Relaxed structures: Im-3m Nb(110) on Pnma CuSbS2(001)

15 cells of Nb(110) on 5 of CuSbS2(001), with [001] along [120]; the film is strained by +1.4% and −2.5% in the plane and +0.6% along its normal. The learned potential PET-MAD placed the film on the substrate, for up to three pairs of terminations. DFT then relaxed up to 6 Å on each side of the interface, with the rest of the substrate held and the rest of the film rigid, and the same atoms of each slab alone.

The interface (Cu40Nb75S80Sb40), relaxed in r2SCAN+rVV10:
235
Lattice="-7.5376 6.0424 0 -3.7688 -12.0849 0 0 0 51.84" pbc="T T F"
S -6.596 -9.741 6.587
S -10.365 -3.698 6.587
S -6.596 -3.698 6.587
S -2.828 -3.698 6.587
S -6.596 2.344 6.587
Cu -6.593 -7.637 7.253
Cu -2.824 -7.637 7.253
Cu -6.593 -1.595 7.253
Cu -2.824 -1.595 7.253
Cu -6.593 4.447 7.253
S -8.477 -6.613 7.679
S -4.709 -6.613 7.679
S -8.477 -0.571 7.679
S -4.709 -0.571 7.679
S -0.94 -0.571 7.679
Sb -4.711 -10.276 8.229
Sb -8.48 -4.234 8.229
Sb -4.711 -4.234 8.229
Sb -8.48 1.808 8.229
Sb -4.711 1.808 8.229
Sb -6.598 -7.644 10.212
Sb -2.829 -7.644 10.212
Sb -6.598 -1.601 10.212
Sb -2.829 -1.601 10.212
Sb -6.598 4.441 10.212
S -10.364 -5.255 10.672
S -6.596 -5.255 10.672
S -2.827 -5.255 10.672
S -6.596 0.787 10.672
S -2.827 0.787 10.672
Cu -4.711 -10.579 11.738
Cu -8.48 -4.536 11.738
Cu -4.711 -4.536 11.738
Cu -8.48 1.506 11.738
Cu -4.711 1.506 11.738
S -8.48 -8.305 11.824
S -4.711 -8.305 11.824
S -8.48 -2.263 11.824
S -4.711 -2.263 11.824
S -0.942 -2.263 11.824
S -4.711 -11.327 13.89
S -8.48 -5.284 13.89
S -4.711 -5.284 13.89
S -8.48 0.758 13.89
S -4.711 0.758 13.89
Cu -8.48 -7.557 13.977
Cu -4.711 -7.557 13.977
Cu -8.48 -1.515 13.977
Cu -4.711 -1.515 13.977
Cu -0.942 -1.515 13.977
S -6.595 -8.311 15.06
S -2.827 -8.311 15.06
S -6.595 -2.269 15.06
S -2.827 -2.269 15.06
S -6.595 3.773 15.06
Sb -10.364 -4.672 15.545
Sb -6.595 -4.672 15.545
Sb -2.827 -4.672 15.545
Sb -6.595 1.37 15.545
Sb -2.827 1.37 15.545
Sb -8.48 -7.413 17.378
Sb -4.711 -7.413 17.378
Sb -8.48 -1.37 17.378
Sb -4.711 -1.37 17.378
Sb -0.942 -1.37 17.378
S -4.711 -9.816 17.862
S -8.48 -3.774 17.862
S -4.711 -3.774 17.862
S -8.48 2.269 17.862
S -4.711 2.269 17.862
Cu -10.364 -4.528 18.945
Cu -6.595 -4.528 18.945
Cu -2.827 -4.528 18.945
Cu -6.595 1.515 18.945
Cu -2.827 1.515 18.945
S -6.595 -6.801 19.032
S -2.827 -6.801 19.032
S -6.595 -0.758 19.032
S -2.827 -0.758 19.032
S -6.595 5.284 19.032
S -10.364 -3.78 21.098
S -6.595 -3.78 21.098
S -2.827 -3.78 21.098
S -6.595 2.263 21.098
S -2.827 2.263 21.098
Cu -6.595 -7.549 21.184
Cu -2.827 -7.549 21.184
Cu -6.595 -1.506 21.184
Cu -2.827 -1.506 21.184
Cu -6.595 4.536 21.184
S -8.48 -6.795 22.268
S -4.711 -6.795 22.268
S -8.48 -0.752 22.268
S -4.711 -0.752 22.268
S -0.942 -0.752 22.268
Sb -4.711 -10.434 22.752
Sb -8.48 -4.391 22.752
Sb -4.711 -4.391 22.752
Sb -8.48 1.651 22.752
Sb -4.711 1.651 22.752
Sb -6.595 -7.694 24.585
Sb -2.827 -7.694 24.585
Sb -6.595 -1.651 24.585
Sb -2.827 -1.651 24.585
Sb -6.595 4.391 24.585
S -10.364 -5.29 25.069
S -6.595 -5.29 25.069
S -2.827 -5.29 25.069
S -6.595 0.752 25.069
S -2.827 0.752 25.069
Cu -4.711 -10.579 26.153
S -8.48 -8.305 26.239
S -4.711 -8.305 26.239
Cu -8.48 -4.536 26.153
Cu -4.711 -4.536 26.153
S -8.48 -2.263 26.239
S -4.711 -2.263 26.239
S -0.942 -2.263 26.239
Cu -8.48 1.506 26.153
Cu -4.711 1.506 26.153
S -4.711 -11.327 28.306
S -8.48 -5.284 28.306
S -4.711 -5.284 28.306
S -8.48 0.758 28.306
S -4.711 0.758 28.306
Cu -8.48 -7.557 28.392
Cu -4.711 -7.557 28.392
Cu -8.48 -1.515 28.392
Cu -4.711 -1.515 28.392
Cu -0.942 -1.515 28.392
S -2.836 -8.451 29.325
S -6.607 -8.238 29.341
S -2.834 -2.33 29.35
S -6.624 -2.19 29.525
S -6.597 3.875 29.486
Sb -6.571 1.503 29.823
Sb -10.281 -4.897 29.854
Sb -2.969 -4.798 29.863
Sb -2.771 1.404 30.139
Sb -7.195 -4.324 30.856
Sb -3.575 -7.589 31.623
Sb -6.491 -7.14 31.551
Sb -2.179 -1.346 31.577
S -4.856 -3.962 31.73
Sb -7.339 -1.177 31.807
S -4.569 -9.856 31.907
Sb -4.753 -1.62 33.239
Cu -7.506 -3.105 33.538
Cu -0.868 -2.488 33.489
Cu -7.641 -8.003 33.774
Cu -4.57 -4.263 33.908
Cu -5.268 -9.924 33.993
S -2.198 -4.143 34.044
S -3.848 1.668 34.141
S -6.235 3.877 34.111
S -4.542 -6.666 34.247
S -7.626 -5.37 34.152
S -7.055 0.304 34.219
S -9.794 -2.916 34.261
S -1.286 -0.269 34.261
Nb -2.99 -2.358 35.757
Nb -8.249 -1.187 35.843
Nb -5.43 -0.302 35.91
Nb -8.065 1.709 35.907
Nb -3.719 -10.752 35.997
Nb -3.531 -7.973 36.045
Nb -8.793 -6.751 35.986
Nb -6.048 -5.907 35.968
Nb -3.265 -5.185 36.04
Nb -8.514 -3.962 36.034
Nb -5.789 -3.079 35.989
Nb -2.712 0.549 36.021
Nb -5.233 2.556 35.957
Nb -7.717 4.55 36.042
Nb -6.286 -8.711 36.068
Nb -1.957 -6.147 38.331
Nb -4.502 -4.097 38.319
Nb -1.744 -3.316 38.284
Nb -7.003 -2.091 38.302
Nb -4.23 -1.322 38.283
Nb -6.758 0.705 38.297
Nb -6.507 3.518 38.344
Nb -5.009 -9.756 38.358
Nb -7.515 -7.74 38.362
Nb -4.75 -6.908 38.375
Nb -10.036 -5.721 38.357
Nb -7.258 -4.912 38.369
Nb -9.77 -2.902 38.361
Nb -1.487 -0.498 38.358
Nb -4.014 1.512 38.351
Nb -3.746 -10.759 40.629
Nb -6.258 -8.745 40.629
Nb -3.495 -7.939 40.629
Nb -8.771 -6.731 40.629
Nb -6.007 -5.925 40.629
Nb -3.243 -5.119 40.629
Nb -8.52 -3.911 40.629
Nb -5.756 -3.105 40.629
Nb -2.992 -2.299 40.629
Nb -8.268 -1.091 40.629
Nb -5.505 -0.285 40.629
Nb -2.741 0.52 40.629
Nb -8.017 1.729 40.629
Nb -5.253 2.535 40.629
Nb -7.766 4.549 40.629
Nb -5.002 -9.748 42.981
Nb -7.514 -7.734 42.981
Nb -4.75 -6.929 42.981
Nb -1.987 -6.123 42.981
Nb -10.027 -5.72 42.981
Nb -7.263 -4.914 42.981
Nb -4.499 -4.109 42.981
Nb -1.736 -3.303 42.981
Nb -9.776 -2.9 42.981
Nb -7.012 -2.095 42.981
Nb -4.248 -1.289 42.981
Nb -1.484 -0.483 42.981
Nb -6.761 0.725 42.981
Nb -3.997 1.531 42.981
Nb -6.509 3.545 42.981
Nb -3.747 -10.753 45.221
Nb -6.259 -8.739 45.221
Nb -3.495 -7.933 45.221
Nb -8.772 -6.725 45.221
Nb -6.008 -5.919 45.221
Nb -3.244 -5.113 45.221
Nb -8.52 -3.905 45.221
Nb -5.757 -3.099 45.221
Nb -2.993 -2.294 45.221
Nb -8.269 -1.085 45.221
Nb -5.505 -0.28 45.221
Nb -2.742 0.526 45.221
Nb -8.018 1.735 45.221
Nb -5.254 2.54 45.221
Nb -7.767 4.554 45.221

The strained slab of Im-3m Nb(110) alone (Nb75), relaxed in r2SCAN+rVV10:
75
Lattice="-7.5376 6.0424 0 -3.7688 -12.0849 0 0 0 22.4" pbc="T T F"
Nb -3.767 -10.688 6.61
Nb -6.28 -8.674 6.61
Nb -3.516 -7.868 6.61
Nb -8.793 -6.66 6.61
Nb -6.029 -5.854 6.61
Nb -3.265 -5.049 6.61
Nb -8.541 -3.84 6.61
Nb -5.777 -3.034 6.61
Nb -3.014 -2.229 6.61
Nb -8.29 -1.02 6.61
Nb -5.526 -0.215 6.61
Nb -2.762 0.591 6.61
Nb -8.039 1.8 6.61
Nb -5.275 2.605 6.61
Nb -7.788 4.619 6.61
Nb -5.022 -9.684 8.85
Nb -7.535 -7.67 8.85
Nb -4.771 -6.864 8.85
Nb -2.007 -6.058 8.85
Nb -10.047 -5.656 8.85
Nb -7.284 -4.85 8.85
Nb -4.52 -4.044 8.85
Nb -1.756 -3.239 8.85
Nb -9.796 -2.836 8.85
Nb -7.032 -2.03 8.85
Nb -4.269 -1.224 8.85
Nb -1.505 -0.419 8.85
Nb -6.781 0.79 8.85
Nb -4.017 1.595 8.85
Nb -6.53 3.61 8.85
Nb -3.766 -10.695 11.198
Nb -6.278 -8.68 11.198
Nb -3.514 -7.875 11.198
Nb -8.791 -6.666 11.198
Nb -6.027 -5.861 11.198
Nb -3.263 -5.055 11.198
Nb -8.54 -3.846 11.198
Nb -5.776 -3.041 11.198
Nb -3.012 -2.235 11.198
Nb -8.288 -1.027 11.198
Nb -5.524 -0.221 11.198
Nb -2.761 0.585 11.198
Nb -8.037 1.793 11.198
Nb -5.273 2.599 11.198
Nb -7.786 4.613 11.198
Nb -5.022 -9.684 13.549
Nb -7.534 -7.67 13.549
Nb -4.77 -6.864 13.549
Nb -2.006 -6.059 13.549
Nb -10.047 -5.656 13.549
Nb -7.283 -4.85 13.549
Nb -4.519 -4.044 13.549
Nb -1.755 -3.239 13.549
Nb -9.795 -2.836 13.549
Nb -7.032 -2.03 13.549
Nb -4.268 -1.225 13.549
Nb -1.504 -0.419 13.549
Nb -6.78 0.79 13.549
Nb -4.017 1.595 13.549
Nb -6.529 3.609 13.549
Nb -3.766 -10.689 15.79
Nb -6.279 -8.675 15.79
Nb -3.515 -7.869 15.79
Nb -8.791 -6.661 15.79
Nb -6.028 -5.855 15.79
Nb -3.264 -5.049 15.79
Nb -8.54 -3.841 15.79
Nb -5.777 -3.035 15.79
Nb -3.013 -2.229 15.79
Nb -8.289 -1.021 15.79
Nb -5.525 -0.215 15.79
Nb -2.761 0.59 15.79
Nb -8.038 1.799 15.79
Nb -5.274 2.605 15.79
Nb -7.786 4.619 15.79

The interface (Cu40Nb75S80Sb40), relaxed in r2SCAN+rVV10:
235
Lattice="-7.5376 6.0424 0 -3.7688 -12.0849 0 0 0 51.84" pbc="T T F"
Sb -6.59 -7.59 6.749
Sb -2.821 -7.59 6.749
Sb -6.59 -1.548 6.749
Sb -2.821 -1.548 6.749
Sb -6.59 4.495 6.749
S -10.359 -5.261 7.128
S -6.591 -5.261 7.128
S -2.822 -5.261 7.128
S -6.591 0.781 7.128
S -2.822 0.781 7.128
Cu -4.704 -10.59 8.196
Cu -8.473 -4.547 8.196
Cu -4.704 -4.547 8.196
Cu -8.473 1.495 8.196
Cu -4.704 1.495 8.196
S -4.707 -8.328 8.326
S -8.476 -2.286 8.326
S -4.707 -2.286 8.326
S -0.938 -2.286 8.326
S -4.707 3.757 8.326
S -4.715 -11.32 10.362
S -8.484 -5.277 10.362
S -4.715 -5.277 10.362
S -8.484 0.765 10.362
S -4.715 0.765 10.362
Cu -8.481 -7.557 10.461
Cu -4.712 -7.557 10.461
Cu -8.481 -1.514 10.461
Cu -4.712 -1.514 10.461
Cu -0.943 -1.514 10.461
S -6.595 -8.311 11.52
S -2.827 -8.311 11.52
S -6.595 -2.269 11.52
S -2.827 -2.269 11.52
S -6.595 3.773 11.52
Sb -10.364 -4.672 12.004
Sb -6.595 -4.672 12.004
Sb -2.827 -4.672 12.004
Sb -6.595 1.37 12.004
Sb -2.827 1.37 12.004
Sb -8.48 -7.413 13.837
Sb -4.711 -7.413 13.837
Sb -8.48 -1.37 13.837
Sb -4.711 -1.37 13.837
Sb -0.942 -1.37 13.837
S -4.711 -9.816 14.321
S -8.48 -3.774 14.321
S -4.711 -3.774 14.321
S -8.48 2.269 14.321
S -4.711 2.269 14.321
Cu -10.364 -4.528 15.405
Cu -6.595 -4.528 15.405
Cu -2.827 -4.528 15.405
Cu -6.595 1.515 15.405
Cu -2.827 1.515 15.405
S -6.595 -6.801 15.491
S -2.827 -6.801 15.491
S -6.595 -0.758 15.491
S -2.827 -0.758 15.491
S -6.595 5.284 15.491
Cu -6.595 -7.549 17.644
Cu -2.827 -7.549 17.644
S -10.364 -3.78 17.558
S -6.595 -3.78 17.558
S -2.827 -3.78 17.558
Cu -6.595 -1.506 17.644
Cu -2.827 -1.506 17.644
S -6.595 2.263 17.558
S -2.827 2.263 17.558
Cu -6.595 4.536 17.644
S -8.48 -6.795 18.727
S -4.711 -6.795 18.727
S -8.48 -0.752 18.727
S -4.711 -0.752 18.727
S -0.942 -0.752 18.727
Sb -4.711 -10.434 19.212
Sb -8.48 -4.391 19.212
Sb -4.711 -4.391 19.212
Sb -8.48 1.651 19.212
Sb -4.711 1.651 19.212
Sb -6.595 -7.694 21.044
Sb -2.827 -7.694 21.044
Sb -6.595 -1.651 21.044
Sb -2.827 -1.651 21.044
Sb -6.595 4.391 21.044
S -10.364 -5.29 21.529
S -6.595 -5.29 21.529
S -2.827 -5.29 21.529
S -6.595 0.752 21.529
S -2.827 0.752 21.529
Cu -4.711 -10.579 22.612
Cu -8.48 -4.536 22.612
Cu -4.711 -4.536 22.612
Cu -8.48 1.506 22.612
Cu -4.711 1.506 22.612
S -8.48 -8.305 22.698
S -4.711 -8.305 22.698
S -8.48 -2.263 22.698
S -4.711 -2.263 22.698
S -0.942 -2.263 22.698
S -4.711 -11.327 24.765
S -8.48 -5.284 24.765
S -4.711 -5.284 24.765
S -8.48 0.758 24.765
S -4.711 0.758 24.765
Cu -8.48 -7.557 24.851
Cu -4.711 -7.557 24.851
Cu -8.48 -1.515 24.851
Cu -4.711 -1.515 24.851
Cu -0.942 -1.515 24.851
S -6.595 -8.311 25.935
S -2.827 -8.311 25.935
S -6.595 -2.269 25.935
S -2.827 -2.269 25.935
S -6.595 3.773 25.935
Sb -10.364 -4.672 26.419
Sb -6.595 -4.672 26.419
Sb -2.827 -4.672 26.419
Sb -6.595 1.37 26.419
Sb -2.827 1.37 26.419
Sb -8.48 -7.413 28.252
Sb -4.711 -7.413 28.252
Sb -8.48 -1.37 28.252
Sb -4.711 -1.37 28.252
Sb -0.942 -1.37 28.252
S -4.711 -9.816 28.736
S -8.48 -3.774 28.736
S -4.711 -3.774 28.736
S -8.48 2.269 28.736
S -4.711 2.269 28.736
Cu -6.6 -4.596 29.675
Cu -2.796 1.501 29.798
S -6.582 -6.846 29.885
S -10.358 -6.675 29.891
S -2.851 -6.739 29.926
Cu -2.811 -4.458 29.858
Cu -10.383 -4.398 29.894
Cu -6.604 1.513 29.852
S -6.608 -0.777 29.978
S -2.872 -0.763 29.965
S -6.406 -4.01 31.806
S -2.954 2.289 31.864
S -6.637 2.492 31.86
Cu -3.407 -7.563 31.974
S -10.326 -3.713 32.003
S -2.937 -3.732 31.969
Cu -6.265 -1.776 32.047
Cu -6.597 4.697 31.985
Cu -6.163 -7.568 32.066
Cu -3.491 -1.547 32.107
Sb -4.823 -5.465 33.083
Sb -7.927 -5.706 33.214
Sb -4.836 -9.701 33.343
Sb -8.386 1.645 33.276
Sb -5.146 0.052 33.506
S -7.392 -2.319 34.095
S -2.321 -1.283 34.112
S -6.895 5.476 34.066
S -2.78 -7.116 34.243
S -4.511 3.377 34.266
Nb -6.769 -6.891 35.705
Nb -9.352 -4.838 35.701
Nb -6.523 -4.053 35.687
Nb -3.692 -3.106 35.737
Nb -0.912 -2.464 35.74
Nb -0.812 0.466 35.732
Nb -5.984 1.637 35.742
Nb -4.218 -8.749 35.857
Nb -4.084 -5.89 35.882
Nb -8.966 -2.054 35.929
Nb -6.229 -1.196 35.915
Nb -3.563 -0.329 35.918
Nb -8.815 0.788 35.857
Nb -3.168 2.41 35.962
Nb -5.77 4.478 35.958
Nb -8.037 -5.797 38.13
Nb -5.298 -4.976 38.147
Nb -2.51 -4.182 38.136
Nb -5.511 -7.777 38.184
Nb -2.759 -7.013 38.229
Nb -10.542 -3.793 38.179
Nb -7.767 -3.02 38.18
Nb -4.985 -2.192 38.184
Nb -2.236 -1.393 38.171
Nb -7.54 -0.169 38.196
Nb -4.778 0.658 38.213
Nb -1.985 1.438 38.214
Nb -7.274 2.656 38.157
Nb -4.493 3.465 38.225
Nb -7.043 5.502 38.18
Nb -4.268 -8.821 40.477
Nb -6.781 -6.807 40.477
Nb -4.017 -6.002 40.477
Nb -9.293 -4.793 40.477
Nb -6.53 -3.987 40.477
Nb -3.766 -3.182 40.477
Nb -1.002 -2.376 40.477
Nb -9.042 -1.973 40.477
Nb -6.278 -1.168 40.477
Nb -3.515 -0.362 40.477
Nb -0.751 0.444 40.477
Nb -8.791 0.847 40.477
Nb -6.027 1.652 40.477
Nb -3.263 2.458 40.477
Nb -5.776 4.472 40.477
Nb -5.524 -7.811 42.829
Nb -2.76 -7.005 42.829
Nb -8.037 -5.797 42.829
Nb -5.273 -4.991 42.829
Nb -2.509 -4.185 42.829
Nb -10.549 -3.783 42.829
Nb -7.785 -2.977 42.829
Nb -5.022 -2.171 42.829
Nb -2.258 -1.366 42.829
Nb -7.534 -0.157 42.829
Nb -4.77 0.649 42.829
Nb -2.007 1.454 42.829
Nb -7.283 2.663 42.829
Nb -4.519 3.468 42.829
Nb -7.032 5.483 42.829
Nb -4.269 -8.816 45.069
Nb -6.782 -6.801 45.069
Nb -4.018 -5.996 45.069
Nb -9.294 -4.787 45.069
Nb -6.53 -3.982 45.069
Nb -3.767 -3.176 45.069
Nb -1.003 -2.37 45.069
Nb -9.043 -1.967 45.069
Nb -6.279 -1.162 45.069
Nb -3.515 -0.356 45.069
Nb -0.751 0.449 45.069
Nb -8.792 0.852 45.069
Nb -6.028 1.658 45.069
Nb -3.264 2.464 45.069
Nb -5.777 4.478 45.069
